Trigonal Ti3VAl2C2 from first principles

Ti3VAl2C2 was built from Ti3TaAl2C2 (P3m1; itself a constructed crystal) by replacing Ta by V.

Method
The geometry is from r2SCAN (our DFT code, 500 eV cutoff) under symmetry constraints. Values from the hybrid HSE06 (our DFT code) and PBEsol (our DFT code) follow a separate relaxation.

Computing times, on virtual CPUs of a shared AMD EPYC server
Method | k-points | One run
r2SCAN (our DFT code) | 14×14×3 | 63 s on 1 CPU
PBEsol (our DFT code) | 14×14×3 | 37 s on 1 CPU
OFR2 (VASP) | 14×14×3 | not given
r2SCAN+D3(BJ)-ATM+SOC (our DFT code) | 14×14×3 | 1.8 min on 1 CPU
HSE06 (our DFT code) | 11×11×3 | 57 s on 4 CPUs
One run is the wall time to compute the 8-atom cell from scratch, at fixed geometry with those k-points, plus any analysis of its bands, orbitals and charges, which differs between methods.

The formation energy's elemental references include diamond-cubic C. HSE06 tends to make a metal's bands too wide and its moments too large, so a GGA is often nearer to measurement. The density of states is a broadened average over interpolated bands, and can be 20% or more from the value at the Fermi level itself.

Structure
{"space_group": "P3m1 (No. 156)", "abc_angstrom": [3.006, 3.006, 13.583], "angles": [90, 90, 120], "sites": [["C", "1c", 0.6667, 0.3333, 0.4158], ["C", "1c", 0.6667, 0.3333, 0.9064], ["Al", "1a", 0, 0, 0.6699], ["Al", "1b", 0.3333, 0.6667, 0.1621], ["Ti", "1a", 0, 0, 0.9936], ["Ti", "1a", 0, 0, 0.3305], ["Ti", "1b", 0.3333, 0.6667, 0.502], ["V", "1b", 0.3333, 0.6667, 0.8272]]}

Properties
Property | r2SCAN | HSE06 | PBEsol
Formation energy (eV/atom) | −0.769 | −0.796 | −0.716
Volume per atom (Å³) | 13.29 | 13.09 | 13.07
Bulk modulus (GPa) | n/a | 167 | 152
Density of states at E_F (states/eV per atom) | 0.41 | 0.25 | 0.43
Shear modulus (GPa) | n/a | 132 | 120
Debye temperature from elasticity (K) | n/a | 770 | 734

It has no band gap in r2SCAN, and the states at the Fermi level are mainly Ti d and V d. It has none in HSE06 either. RPA@r2SCAN in the program VASP has no result, as it didn't converge within the allowed steps.

Stability
At 0 K, r2SCAN finds no imaginary vibration at the zone centre.